Relaxed structures from a DFT study of interstitial O near the interface of amorphous HfO2 on amorphous InGaZn4O7

They can include metastable forms and reference structures, such as a clean host or a free molecule. Learned potentials proposed many of the starting structures, and made any amorphous part.

A periodic cell (Ga22Hf80In22O315Zn88, charge -1, net moment 1 μB), relaxed in HSE06:
527
Lattice="11 11 0 -11 11 0 0 0 26.5684" pbc="T T T"
O 4.444 8.516 0.04
O -6.672 8.666 0.156
O 2.956 6.486 0.569
O 0.014 7.179 0.624
O 2.935 17.496 0.632
O 0.022 18.158 0.625
In 1.534 2.531 0.83
In 1.516 13.522 0.811
O -4.255 8.959 0.906
O -1.276 20.534 0.948
O 6.76 8.988 0.951
O -1.319 9.522 0.951
Zn 0.127 10.809 1.004
Zn -3.657 7.098 1.135
Zn -10.819 10.83 1.055
O -4.856 16.584 1.246
Zn -3.663 18.141 1.189
Zn 2.885 8.368 1.31
O 1.338 4.492 1.413
O -4.847 5.546 1.351
O 1.859 9.955 1.358
Zn -5.104 12.805 1.39
Zn 5.904 12.77 1.383
O 1.305 15.472 1.428
Zn -8.193 8.376 1.455
O 5.129 10.961 1.541
O -9.176 9.971 1.617
In -3.061 10.511 1.584
In 7.972 10.524 1.594
O -5.83 10.987 1.562
Zn 4.387 6.045 1.913
O -0.101 1.621 2.019
O -0.121 12.601 1.993
Zn 4.403 17.057 1.958
Zn 3.279 11.043 2.143
Zn -0.828 7.949 2.22
Zn -7.677 11.062 2.186
Zn -0.811 18.951 2.233
O -3.188 12.436 2.31
O 7.837 12.43 2.326
O 2.635 12.865 2.444
Zn -5.479 9.127 2.499
Zn 5.52 9.17 2.545
O -8.345 12.882 2.462
O -5.593 14.258 2.548
O 5.439 14.175 2.604
O -2.098 15.126 2.648
Zn -4.077 15.392 2.64
O -2.098 4.121 2.707
Zn -4.079 4.356 2.716
Ga -1.69 13.361 2.737
Ga -1.673 2.364 2.767
O -2.565 7.237 2.808
O 4.205 7.826 2.827
O -2.554 18.253 2.817
O -6.798 7.811 2.886
Zn 1.474 5.167 3.165
Zn 1.484 16.164 3.178
O 3.462 5.433 3.575
O -3.955 9.928 3.573
O 7.038 9.959 3.606
O 3.463 16.406 3.594
Zn 1.009 1.847 3.712
O 0.123 6.469 3.707
Zn 0.988 12.851 3.692
In -7.243 14.231 3.713
In 3.752 14.205 3.711
O 0.127 17.485 3.677
O -0.721 9.15 3.947
O -7.019 10.583 4.044
O 3.974 10.587 4.008
O -0.736 20.156 3.966
In -1.953 5.696 4.144
In -1.943 16.685 4.114
O 1.745 3.536 4.414
Zn -2.782 8.664 4.445
Zn -5.208 11.205 4.385
Zn 5.769 11.259 4.394
O 1.739 14.523 4.404
O -1.024 1.872 4.508
Ga 3.622 7.068 4.545
Zn 8.217 8.679 4.456
O -1.025 12.877 4.475
O -3.905 4.875 4.639
O 2.19 8.359 4.586
O -3.902 15.88 4.569
Ga 3.614 18.025 4.612
O 2.186 19.336 4.608
Zn -0.849 10.939 4.712
Zn 10.146 10.941 4.747
Ga 0.415 7.925 4.797
Ga 0.409 18.926 4.797
O -5.968 13.072 5.007
O -9.723 11.3 5.104
O 1.285 11.311 5.085
O 5.008 13.089 5.058
Ga -8.271 10.016 5.181
Ga 2.737 10.033 5.177
Zn -4.61 14.357 5.442
Zn 6.372 14.366 5.516
O 5.058 7.405 5.644
O -2.713 7.185 5.695
O -5.954 7.376 5.708
O -2.714 18.176 5.671
O -0.945 15.939 5.844
Zn 1.041 4.683 5.881
O -0.961 4.949 5.888
Zn 1.059 15.665 5.884
Zn -4.473 17.148 6.027
Zn -1.43 3.047 6.103
Zn -4.468 6.151 6.094
O -2.093 10.424 6.095
O 8.899 10.409 6.133
Zn -1.416 14.041 6.08
O 2.372 6.09 6.229
O 2.389 17.065 6.234
O -4.976 10.822 6.381
O 6.008 10.864 6.387
O 0.094 7.929 6.598
Ga 1.208 12.333 6.649
O 0.088 18.91 6.598
Ga 1.192 1.335 6.66
Zn 5.37 8.987 6.72
Zn -6.317 12.273 6.731
O -3.217 13.417 6.701
Zn -5.669 8.959 6.806
Zn 4.684 12.326 6.795
O 7.776 13.413 6.755
O -5.6 15.532 6.832
O 0.474 2.981 6.909
O -7.724 9.485 6.898
O 3.301 9.501 6.887
O 0.481 13.975 6.91
O 5.385 15.515 6.915
Ga -3.314 11.503 6.952
Ga 7.684 11.503 6.963
In -1.524 6.559 7.349
In -1.523 17.544 7.31
Zn 3.727 5.288 7.381
Zn -0.842 9.569 7.361
O -8.135 12.107 7.405
O 2.868 12.122 7.416
Zn -0.809 20.552 7.379
Zn 1.996 7.655 7.538
Zn 3.725 16.313 7.471
Zn 1.999 18.652 7.561
O 0.098 0.299 7.721
O 0.18 11.248 7.723
O -3.339 5.522 8.029
O -3.323 16.496 7.959
O 6.358 8.335 8.316
O -4.692 8.323 8.392
O -5.702 13.008 8.421
In -4.382 14.644 8.365
Ga -8.348 10.437 8.484
Ga 2.677 10.447 8.487
O 5.249 13.042 8.533
In 6.597 14.677 8.458
Zn 0.665 3.885 8.693
O -1.611 8.38 8.741
O -3.15 11.259 8.739
Zn 0.659 14.881 8.708
O -0.309 16.562 8.722
O 2.642 4.119 8.774
O -0.272 5.584 8.757
O 3.529 6.882 8.775
O 7.675 11.255 8.774
O 3.488 17.876 8.782
O -1.629 19.39 8.757
O 1.424 20.09 8.848
O 1.515 9.049 8.886
O 2.622 15.139 8.919
Zn -7.666 13.34 9.147
Zn 3.333 13.349 9.237
Zn 4.646 8.348 9.401
Ga 0.297 11.903 9.45
Ga 0.226 0.926 9.457
In -4.225 17.448 9.546
In -4.22 6.496 9.637
Zn -6.406 8.299 9.609
O -6.843 10.209 9.626
O 4.22 10.239 9.606
Zn 5.753 11.542 9.631
O -0.289 2.614 9.816
In 7.691 9.347 9.814
In -3.321 9.378 9.786
Zn -5.404 11.662 9.777
O -8.972 11.776 9.827
O -0.278 13.571 9.789
O 2.095 11.759 9.853
O -5.61 15.889 9.958
O 5.384 15.933 10.065
In 3.341 5.474 10.316
In -0.069 8.903 10.272
In -0.111 19.956 10.292
O -0.784 10.851 10.418
O 10.08 10.901 10.411
Zn -2.735 12.354 10.386
O -3.604 14.129 10.352
O 7.375 14.113 10.432
In 3.323 16.536 10.431
Ga -0.731 16.918 10.448
Ga -0.681 5.906 10.491
Zn 8.252 12.332 10.506
O 6.085 7.967 10.792
O -2.529 6.115 10.892
O -4.83 8.05 10.899
O -6.79 12.955 10.897
O -2.573 17.118 10.86
O -4.108 11.006 11.049
O 0.511 7.137 11.138
O 6.886 10.98 11.132
O 4.077 13.1 11.084
O 0.475 18.144 11.056
Zn -5.41 14.333 11.284
Zn 5.57 14.369 11.38
O -2.059 8.894 11.466
In -7.719 10.943 11.511
O -2.084 19.874 11.508
Zn -2.566 4.275 11.644
In 3.375 10.945 11.566
Zn -2.584 15.271 11.621
O 3.718 18.256 11.65
Zn -0.257 13.609 11.749
O -0.566 15.546 11.686
Zn -0.216 2.644 11.767
O -0.547 4.567 11.766
O 2.437 4.444 11.874
O -9.483 9.841 11.938
O 3.711 6.882 11.988
O 1.664 9.788 12.013
O 2.393 15.688 12.121
Zn 1.998 18.976 12.121
Zn -1.514 10.625 12.234
Zn 2.049 7.925 12.276
Zn 9.416 10.596 12.314
O -1.929 12.59 12.265
O 9.111 12.584 12.348
Zn 2.697 13.689 12.349
Zn -8.209 13.634 12.423
Zn -2.676 7.43 12.545
Ga 5.196 7.902 12.465
Zn -2.719 18.37 12.55
Ga -5.835 7.99 12.579
O 4.749 9.66 12.601
O -6.283 9.804 12.641
Zn -4.565 10.76 12.905
O 1.019 12.822 12.925
O 1.016 1.871 12.988
Zn 6.382 10.769 13.011
O -5.907 14.911 13.072
Zn 0.543 16.433 13.072
Zn 0.296 5.569 13.236
O 5.15 15.009 13.198
Zn 3.502 5.218 13.305
O -7.364 12.035 13.332
O -4.44 7.028 13.376
O 6.492 6.992 13.4
O 3.784 11.833 13.487
O -2.881 15.077 13.523
O -2.808 4.125 13.558
Zn -9.946 10.804 13.714
Zn 1.105 10.764 13.739
O 1.427 18.093 13.73
O -4.439 12.559 13.757
Ga -2.73 13.258 13.848
Zn 3.458 15.94 13.789
O -1.442 17.632 13.838
Zn -4.483 5.114 13.921
O -1.428 6.697 13.921
O 1.422 7.048 13.875
O -0.798 9.957 13.879
O 6.615 12.618 13.857
Ga 8.337 13.306 13.917
Zn -4.619 15.99 14.022
O -0.806 20.929 13.965
O -3.828 9.566 14.273
O 7.252 9.551 14.279
Zn -0.176 8.157 14.415
O 2.908 14.094 14.357
Zn -0.245 19.054 14.357
O -6.475 8.082 14.606
Zn -6.919 10.247 14.575
Hf -6.199 13.191 14.585
O -0.11 15.217 14.586
O 2.884 3.141 14.705
O -0.116 4.339 14.748
Zn 4.018 10.156 14.653
Hf 4.807 13.209 14.659
O -8.756 9.658 14.834
O 4.503 8.223 14.922
Hf 0.889 2.56 14.991
O 2.16 9.553 15
Hf 1.074 13.614 14.956
O 3.417 5.703 15.109
O -1.423 1.824 15.216
O -1.688 12.524 15.178
Hf -1.763 16.226 15.31
Hf -2.257 10.332 15.37
Hf 2.595 18.676 15.384
Hf -1.756 5.324 15.451
Hf -4.507 7.852 15.509
Hf 6.499 7.852 15.503
Hf 8.794 10.149 15.51
O 1.026 11.766 15.54
O 3.001 16.696 15.501
O -3.786 5.914 15.598
O -10.009 11.699 15.561
O -3.761 16.883 15.556
Hf 2.586 7.485 15.681
O -6.258 11.635 15.931
O -5.751 14.706 15.857
O 4.775 11.754 16.023
O 4.961 14.755 16.045
O -2.556 8.351 16.127
O 0.671 18.908 16.139
O -2.87 3.819 16.243
O 0.609 7.888 16.239
O -2.849 14.748 16.205
O -2.463 19.269 16.163
O -3.498 11.458 16.53
O 7.693 11.523 16.49
Hf 3.267 4.328 16.58
O -0.743 9.983 16.579
O 1.577 3.161 16.805
O 1.744 14.268 16.776
O -0.7 20.936 16.823
O 6.09 9.316 16.945
Hf -9.638 10.206 16.911
Hf 1.324 10.204 16.896
O -5.673 6.573 16.997
O 5.508 6.713 17.037
O -5.157 9.101 16.995
O -8.025 8.745 17.111
O -1.207 16.972 17.057
Hf -2.352 13.088 17.237
Hf 8.776 13.144 17.198
Hf 3.272 15.597 17.201
Hf -4.517 4.678 17.325
O -1.277 6.065 17.253
O 2.919 8.741 17.311
Hf -4.473 15.774 17.335
O 2.402 5.97 17.403
Hf -0.955 8.078 17.501
Hf -5.194 11.074 17.644
Hf 5.919 11.262 17.628
Hf -0.774 18.908 17.586
O -0.844 3.522 18.12
Hf 4.733 8.216 18.136
O -9.153 11.677 18.13
O 1.89 11.696 18.062
O -0.826 14.468 18.061
Hf -6.531 7.918 18.19
O 7.101 13.68 18.193
O -6.373 15.295 18.216
O -0.922 12.015 18.278
O -3.836 13.908 18.328
O -0.928 1.033 18.362
O 2.94 17.247 18.393
Hf 0.838 13.274 18.495
O 4.805 15.253 18.518
Hf 0.821 2.309 18.579
O -3.48 5.661 18.714
O 0.245 9.428 18.666
O -3.341 16.744 18.693
O 0.666 20.128 18.674
O 4.641 10.161 18.8
O -2.322 8.71 18.941
O -6.324 9.909 18.967
O -3.573 11.339 19.001
O 7.407 11.202 19.069
O -5.971 12.512 19.133
O -2.053 19.639 19.075
O 2.177 3.804 19.197
O 2.246 14.817 19.166
Hf -1.491 16.074 19.164
O 0.128 17.579 19.171
Hf -1.643 5.052 19.259
O 5.074 12.575 19.292
Hf 2.13 5.861 19.443
O 0.431 6.931 19.364
O 3.756 7.005 19.454
Hf -1.712 10.649 19.594
Hf 9.26 10.651 19.613
O 5.923 8.012 19.812
O -5.413 7.467 19.882
Hf -6.887 14.298 19.94
Hf 4.108 14.251 20.129
Hf 1.754 16.674 20.091
O -2.568 3.546 20.319
Hf -3.861 13.042 20.315
Hf 7.058 12.959 20.289
Hf -3.413 7.816 20.376
O -2.401 14.621 20.424
Hf 7.741 7.752 20.466
Hf 0.913 8.776 20.453
Hf 4.283 10.995 20.537
Hf -6.678 11.058 20.542
O 0.572 12.954 20.494
O 0.447 2.058 20.582
O 2.322 10.311 20.597
Hf 1.116 19.941 20.553
O -8.631 10.462 20.705
O 2.647 18.559 20.744
O -0.082 15.607 20.777
O -0.433 4.629 20.889
O -2.128 6.464 20.875
O 8.826 12.109 20.917
O -2.093 12.163 20.867
O -2.02 17.291 20.936
O -5.208 14.461 21.037
O 3.412 4.975 21.105
O -0.256 10.343 21.085
O -7.721 12.8 21.063
O 5.817 14.423 21.149
O -0.236 21.39 21.056
O 3.258 12.669 21.172
O 2.366 7.674 21.279
O -2.765 9.573 21.318
O 3.425 15.912 21.256
Hf 4.507 7.404 21.366
O 8.247 9.516 21.426
O -4.909 11.578 21.437
O 6.057 11.525 21.485
Hf -1.202 2.77 21.638
Hf -0.993 13.736 21.556
Hf -6.362 7.435 21.726
O -5.102 16.827 21.74
O 4.668 9.419 21.835
O -6.303 9.491 21.86
Hf 1.521 11.713 21.862
Hf -9.453 11.95 21.89
O -0.199 7.941 22.118
O -0.1 18.932 22.065
O -4.343 8.01 22.247
O 6.654 7.817 22.325
Hf -0.822 16.857 22.45
O 1.331 16.884 22.371
Hf -0.87 5.885 22.451
O 1.182 5.757 22.551
O -5.36 5.909 22.678
Hf 6.533 10.01 22.72
Hf -4.455 10.09 22.734
O -3.357 13.556 22.688
O 7.804 13.589 22.739
O 1.641 3.023 22.931
Hf 9.916 9.957 22.943
O 1.565 14.133 22.91
Hf -4.494 15.144 22.932
Hf 2.77 4.606 23.01
O -9.605 9.69 22.992
O 1.322 9.762 23.009
Hf -1.09 9.872 22.966
O -0.228 12.14 22.981
Hf 6.441 15.104 22.99
O -0.204 1.108 23.07
O 3.699 6.999 23.245
O -0.846 14.931 23.224
Hf 2.799 15.551 23.176
O -0.81 3.898 23.314
Hf 1.613 7.629 23.275
O -2.808 5.53 23.423
O -2.852 16.568 23.423
O 3.533 18.44 23.405
Hf 1.488 18.673 23.476
O -2.75 10.921 23.583
O 8.225 10.909 23.596
O 4.534 14.467 23.632
O -6.411 14.583 23.591
O -8.386 11.815 23.661
O 2.425 11.892 23.753
O -2.204 8.328 23.893
O -2.092 19.349 23.901
Hf -3.917 7.119 24.17
O -5.313 11.609 24.241
O 5.672 11.611 24.267
Hf -3.753 18.212 24.276
O -5.005 8.924 24.541
O 6.104 8.956 24.539
Hf 0.413 13.457 24.528
Hf 0.361 2.539 24.566
O 0.021 6.814 24.597
O -0.044 17.746 24.564
Hf -3.329 12.53 24.661
Hf 7.676 12.52 24.674
O 2.491 5.597 24.844
Hf -6.965 12.927 24.801
O 2.434 16.731 24.822
O -0.263 9.746 24.912
Hf 4.025 12.851 24.86
Zn -1.923 15.159 24.946
O -0.246 20.794 24.864
Zn -1.981 4.203 24.963
O 5.675 6.042 24.989
O 2.346 8.43 25.032
Hf 1.804 10.4 24.98
Hf -9.164 10.471 24.953
O -3.825 14.618 24.964
O 7.089 14.613 24.993
O -1.568 2.115 25.236
O -1.535 13.095 25.158
O -5.433 6.168 25.306
Hf 3.935 7.068 25.335
O 2.091 19.47 25.287
O 2.322 2.893 25.498
Hf -7.117 7.224 25.467
O 2.332 13.965 25.483
Hf -1.14 8.094 25.705
O -0.075 15.146 25.727
Hf -1.062 19.177 25.743
O -0.108 4.173 25.786
O 3.621 11.03 25.817
O -7.377 11.107 25.838
O 0.823 0.916 26.041
O -2.791 6.938 25.952
O 0.825 11.932 26.037
O -2.722 18.064 26.043
Hf -5.503 10.225 26.09
Hf 5.504 10.183 26.102
Zn -5.107 15.415 26.22
Hf 1.08 5.694 26.344
O -3.79 11.436 26.346
O -5.918 13.63 26.345
Zn 5.834 15.421 26.298
O 7.199 11.439 26.373
O 5.009 13.629 26.402
Hf 1.075 16.666 26.379
